Relaxed structures from a DFT study of these cases:
- the C-H pair (interstitial C and interstitial H) in Ir (Fm-3m); 108-site supercell
- interstitial C in Ir (Fm-3m); 108-site supercell
- interstitial H in Ir (Fm-3m); 108-site supercell

They can include metastable forms, forms that only their symmetry keeps from distorting, and reference structures, such as a clean host or a free molecule. Many lattices were held, and may come from another functional. Learned potentials proposed many of the starting structures, and made any amorphous part.

A supercell with interstitial C and interstitial H (1 C, 1 H and 108 Ir atoms), relaxed in r2SCAN:
110
Lattice="0 -11.5579 0 -11.5579 0 0 0 0 -11.5579" pbc="T T T"
Ir -7.68 -9.657 -9.657
Ir -0.027 -9.66 -9.659
Ir -9.628 -7.709 -9.742
Ir -7.677 -5.752 -9.659
Ir -0.019 -5.76 -9.696
Ir -3.855 -9.64 -9.639
Ir -5.769 -7.707 -9.643
Ir -1.944 -7.715 -9.648
Ir -3.856 -5.773 -9.642
Ir -9.622 -3.835 -9.648
Ir -5.773 -3.845 -9.635
Ir -1.938 -3.841 -9.641
Ir -7.697 -1.924 -9.639
Ir -3.854 -1.925 -9.629
Ir -0.006 -1.923 -9.642
Ir -9.63 -0.01 -9.643
Ir -5.774 -0.005 -9.631
Ir -1.934 -0.006 -9.635
Ir -3.854 -11.557 -7.705
Ir -9.631 -9.745 -7.705
Ir -5.769 -9.639 -7.705
Ir -1.942 -9.647 -7.705
C -9.622 -7.715 -7.705
Ir -7.592 -7.706 -7.705
Ir -3.856 -7.709 -7.705
Ir -0.104 -7.742 -7.705
Ir -5.768 -5.769 -7.705
Ir -1.985 -5.777 -7.705
Ir -9.595 -5.675 -7.705
H -0.102 -5.677 -7.705
Ir -3.855 -3.852 -7.705
Ir -7.689 -3.837 -7.705
Ir -0.002 -3.794 -7.705
Ir -9.628 -1.923 -7.705
Ir -5.78 -1.925 -7.705
Ir -1.927 -1.924 -7.705
Ir -7.698 -0.01 -7.705
Ir -0.01 -0.011 -7.705
Ir -7.68 -9.657 -5.754
Ir -0.027 -9.66 -5.752
Ir -3.855 -9.64 -5.772
Ir -5.769 -7.707 -5.768
Ir -1.944 -7.715 -5.763
Ir -7.677 -5.752 -5.752
Ir -3.856 -5.773 -5.769
Ir -9.622 -3.835 -5.763
Ir -5.773 -3.845 -5.776
Ir -1.938 -3.841 -5.77
Ir -7.697 -1.924 -5.772
Ir -3.854 -1.925 -5.782
Ir -0.006 -1.923 -5.769
Ir -9.63 -0.01 -5.768
Ir -5.774 -0.005 -5.779
Ir -1.934 -0.006 -5.776
Ir -9.628 -7.709 -5.669
Ir -0.019 -5.76 -5.715
Ir -3.855 -7.705 -3.853
Ir -9.631 -1.924 -3.853
Ir -9.632 -9.642 -3.841
Ir -5.774 -9.633 -3.847
Ir -1.933 -9.634 -3.845
Ir -7.695 -7.705 -3.841
Ir -0.009 -7.708 -3.839
Ir -9.629 -5.769 -3.839
Ir -5.774 -5.778 -3.847
Ir -1.935 -5.779 -3.844
Ir -3.854 -3.85 -3.848
Ir -7.703 -3.846 -3.845
Ir 0 -3.844 -3.844
Ir -5.776 -1.925 -3.849
Ir -1.929 -1.925 -3.848
Ir -7.704 -0.005 -3.847
Ir -3.853 -0.002 -3.849
Ir -0.001 -0.005 -3.847
Ir -9.633 -11.556 -1.926
Ir -7.699 -9.638 -1.926
Ir -3.854 -9.629 -1.926
Ir -0.007 -9.636 -1.926
Ir -9.63 -7.707 -1.926
Ir -5.781 -7.704 -1.926
Ir -1.926 -7.707 -1.926
Ir -7.7 -5.772 -1.926
Ir -3.853 -5.782 -1.926
Ir -0.006 -5.773 -1.926
Ir -9.63 -3.853 -1.926
Ir -5.776 -3.851 -1.926
Ir -1.93 -3.849 -1.926
Ir -11.554 -1.926 -1.926
Ir -7.708 -1.925 -1.926
Ir -3.853 -1.926 -1.926
Ir -5.777 -0.002 -1.926
Ir -1.928 -0.003 -1.926
Ir -9.632 -9.642 -0.012
Ir -5.774 -9.633 -0.006
Ir -1.933 -9.634 -0.007
Ir -7.695 -7.705 -0.012
Ir -3.855 -7.705 0
Ir -0.009 -7.708 -0.013
Ir -9.629 -5.769 -0.013
Ir -5.774 -5.778 -0.005
Ir -1.935 -5.779 -0.009
Ir -3.854 -3.85 -0.004
Ir -7.703 -3.846 -0.007
Ir 0 -3.844 -0.009
Ir -9.631 -1.924 0
Ir -5.776 -1.925 -0.003
Ir -1.929 -1.925 -0.004
Ir -7.704 -0.005 -0.006
Ir -3.853 -0.002 -0.003
Ir -0.001 -0.005 -0.005

A supercell with interstitial C and interstitial H (1 C, 1 H and 108 Ir atoms), relaxed in r2SCAN:
110
Lattice="0 -11.5579 0 -11.5579 0 0 0 0 -11.5579" pbc="T T T"
Ir -7.673 -9.649 -9.664
Ir -0.032 -9.649 -9.664
Ir -9.632 -7.702 -9.742
Ir -7.678 -5.755 -9.658
Ir -0.027 -5.755 -9.658
Ir -9.632 -0.004 -9.68
Ir -3.853 -9.636 -9.639
Ir -5.767 -7.704 -9.641
Ir -1.939 -7.704 -9.641
Ir -3.853 -5.773 -9.637
Ir -9.632 -3.847 -9.649
Ir -5.771 -3.849 -9.632
Ir -1.934 -3.849 -9.632
Ir -7.691 -1.933 -9.646
Ir -3.853 -1.927 -9.631
Ir -0.014 -1.933 -9.646
Ir -5.771 -0.005 -9.636
Ir -1.935 -0.005 -9.636
Ir -3.853 -11.555 -7.705
Ir -9.632 -9.699 -7.705
Ir -5.768 -9.639 -7.705
Ir -1.938 -9.639 -7.705
C -9.632 -7.677 -7.705
Ir -7.595 -7.702 -7.705
Ir -3.853 -7.708 -7.705
Ir -0.11 -7.702 -7.705
Ir -5.768 -5.772 -7.705
Ir -1.937 -5.772 -7.705
Ir -9.632 -5.662 -7.705
Ir -3.853 -3.854 -7.705
Ir -7.688 -3.847 -7.705
Ir -0.018 -3.847 -7.705
Ir -9.632 -1.992 -7.705
Ir -5.778 -1.927 -7.705
Ir -1.927 -1.927 -7.705
H -9.632 -0.201 -7.705
Ir -7.657 -0.004 -7.705
Ir -0.049 -0.004 -7.705
Ir -3.853 -9.636 -5.771
Ir -5.767 -7.704 -5.769
Ir -1.939 -7.704 -5.769
Ir -7.678 -5.755 -5.752
Ir -3.853 -5.773 -5.774
Ir -0.027 -5.755 -5.752
Ir -9.632 -3.847 -5.761
Ir -5.771 -3.849 -5.778
Ir -1.934 -3.849 -5.778
Ir -7.691 -1.933 -5.765
Ir -3.853 -1.927 -5.78
Ir -0.014 -1.933 -5.765
Ir -5.771 -0.005 -5.775
Ir -1.935 -0.005 -5.775
Ir -7.673 -9.649 -5.747
Ir -0.032 -9.649 -5.747
Ir -9.632 -7.702 -5.669
Ir -9.632 -0.004 -5.73
Ir -3.853 -7.704 -3.853
Ir -9.632 -1.927 -3.851
Ir -3.853 -0.002 -3.85
Ir -9.632 -9.639 -3.841
Ir -5.771 -9.632 -3.845
Ir -1.934 -9.632 -3.845
Ir -7.696 -7.704 -3.84
Ir -0.01 -7.704 -3.84
Ir -9.632 -5.772 -3.842
Ir -5.773 -5.778 -3.847
Ir -1.932 -5.778 -3.847
Ir -3.853 -3.85 -3.85
Ir -7.705 -3.849 -3.845
Ir 0 -3.849 -3.845
Ir -5.775 -1.927 -3.849
Ir -1.93 -1.927 -3.849
Ir -7.701 -0.005 -3.844
Ir -0.004 -0.005 -3.844
Ir -9.632 -11.555 -1.926
Ir -7.698 -9.636 -1.926
Ir -3.853 -9.629 -1.926
Ir -0.008 -9.636 -1.926
Ir -9.632 -7.708 -1.926
Ir -5.78 -7.704 -1.926
Ir -1.925 -7.704 -1.926
Ir -7.7 -5.773 -1.926
Ir -3.853 -5.781 -1.926
Ir -0.005 -5.773 -1.926
Ir -9.632 -3.854 -1.926
Ir -5.776 -3.85 -1.926
Ir -1.929 -3.85 -1.926
Ir -7.706 -1.927 -1.926
Ir -3.853 -1.925 -1.926
Ir 0.001 -1.927 -1.926
Ir -5.777 -0.002 -1.926
Ir -1.929 -0.002 -1.926
Ir -9.632 -9.639 -0.011
Ir -5.771 -9.632 -0.008
Ir -1.934 -9.632 -0.008
Ir -7.696 -7.704 -0.012
Ir -3.853 -7.704 0.001
Ir -0.01 -7.704 -0.012
Ir -9.632 -5.772 -0.011
Ir -5.773 -5.778 -0.006
Ir -1.932 -5.778 -0.006
Ir -3.853 -3.85 -0.003
Ir -7.705 -3.849 -0.008
Ir 0 -3.849 -0.008
Ir -9.632 -1.927 -0.001
Ir -5.775 -1.927 -0.004
Ir -1.93 -1.927 -0.004
Ir -7.701 -0.005 -0.008
Ir -3.853 -0.002 -0.002
Ir -0.004 -0.005 -0.008

A supercell with interstitial C and interstitial H (1 C, 1 H and 108 Ir atoms), relaxed in r2SCAN:
110
Lattice="0 -11.5579 0 -11.5579 0 0 0 0 -11.5579" pbc="T T T"
Ir -3.85 -7.702 -11.556
Ir -9.635 -1.929 -11.556
H -7.711 -9.626 -11.534
Ir -0.028 -9.657 -9.654
Ir -9.64 -7.697 -9.734
Ir -7.679 -5.751 -9.654
Ir -0.026 -5.753 -9.657
Ir -7.679 -9.658 -9.61
Ir -3.85 -9.638 -9.635
Ir -5.76 -7.697 -9.633
Ir -1.937 -7.703 -9.639
Ir -3.851 -5.771 -9.638
Ir -9.633 -3.842 -9.639
Ir -5.772 -3.847 -9.63
Ir -1.932 -3.847 -9.634
Ir -7.699 -1.929 -9.635
Ir -3.851 -1.928 -9.628
Ir -0.008 -1.928 -9.638
Ir -9.64 -0.019 -9.633
Ir -5.766 -0.013 -9.625
Ir -1.932 -0.007 -9.63
Ir -3.851 -11.556 -7.703
Ir -9.634 -9.742 -7.702
Ir -5.765 -9.64 -7.702
Ir -1.937 -9.641 -7.706
C -9.63 -7.707 -7.703
Ir -7.595 -7.703 -7.702
Ir -3.851 -7.705 -7.703
Ir -0.108 -7.706 -7.705
Ir -5.767 -5.768 -7.703
Ir -1.937 -5.769 -7.705
Ir -9.631 -5.671 -7.705
Ir -3.852 -3.854 -7.705
Ir -7.696 -3.842 -7.706
Ir -0.01 -3.842 -7.705
Ir -9.632 -1.928 -7.703
Ir -5.781 -1.928 -7.703
Ir -1.925 -1.927 -7.705
Ir -7.697 -0.014 -7.702
Ir -0.011 -0.012 -7.703
Ir -7.68 -9.657 -5.754
Ir -0.024 -9.657 -5.755
Ir -3.853 -9.638 -5.772
Ir -5.766 -7.704 -5.769
Ir -1.936 -7.707 -5.771
Ir -7.68 -5.755 -5.755
Ir -3.852 -5.772 -5.772
Ir -0.025 -5.754 -5.754
Ir -9.63 -3.843 -5.771
Ir -5.775 -3.847 -5.778
Ir -1.932 -3.847 -5.778
Ir -7.699 -1.926 -5.772
Ir -3.852 -1.927 -5.782
Ir -0.007 -1.927 -5.772
Ir -9.633 -0.013 -5.769
Ir -5.772 -0.007 -5.778
Ir -1.932 -0.004 -5.778
Ir -9.633 -7.704 -5.671
Ir -3.851 -7.705 -3.856
Ir -3.852 -3.85 -3.851
Ir -9.632 -1.928 -3.856
Ir -5.776 -1.928 -3.852
Ir -1.929 -1.927 -3.851
Ir -3.851 -0.003 -3.852
Ir -9.635 -9.641 -3.845
Ir -5.771 -9.632 -3.85
Ir -1.932 -9.632 -3.847
Ir -7.696 -7.702 -3.845
Ir -0.011 -7.705 -3.844
Ir -9.632 -5.768 -3.844
Ir -5.773 -5.776 -3.849
Ir -1.932 -5.778 -3.848
Ir -7.705 -3.847 -3.847
Ir -0.001 -3.847 -3.848
Ir -7.705 -0.008 -3.85
Ir -0.003 -0.006 -3.849
Ir -7.699 -9.637 -1.966
Ir -3.85 -9.628 -1.929
Ir -0.01 -9.638 -1.93
Ir -9.639 -7.698 -1.934
Ir -5.774 -7.698 -1.933
Ir -1.925 -7.703 -1.928
Ir -7.699 -5.769 -1.93
Ir -3.851 -5.78 -1.927
Ir -0.008 -5.771 -1.927
Ir -9.633 -3.854 -1.928
Ir -5.775 -3.85 -1.928
Ir -1.929 -3.85 -1.925
Ir -11.556 -1.928 -1.927
Ir -7.709 -1.929 -1.929
Ir -3.851 -1.928 -1.926
Ir -9.639 -0.005 -1.933
Ir -5.77 -0.009 -1.933
Ir -1.929 -0.004 -1.928
Ir -9.678 -9.64 -0.012
Ir -5.732 -9.632 -0.005
Ir -1.932 -9.632 -0.006
Ir -7.697 -7.659 -0.012
Ir -0.013 -7.702 -0.011
Ir -9.634 -5.766 -0.011
Ir -5.77 -5.775 -0.006
Ir -1.932 -5.779 -0.006
Ir -7.705 -3.847 -0.006
Ir -3.853 -3.85 -0.003
Ir 0 -3.847 -0.006
Ir -5.774 -1.929 -0.002
Ir -1.929 -1.926 -0.003
Ir -7.705 -0.047 -0.005
Ir -3.85 -0.005 -0.002
Ir -0.004 -0.009 -0.006
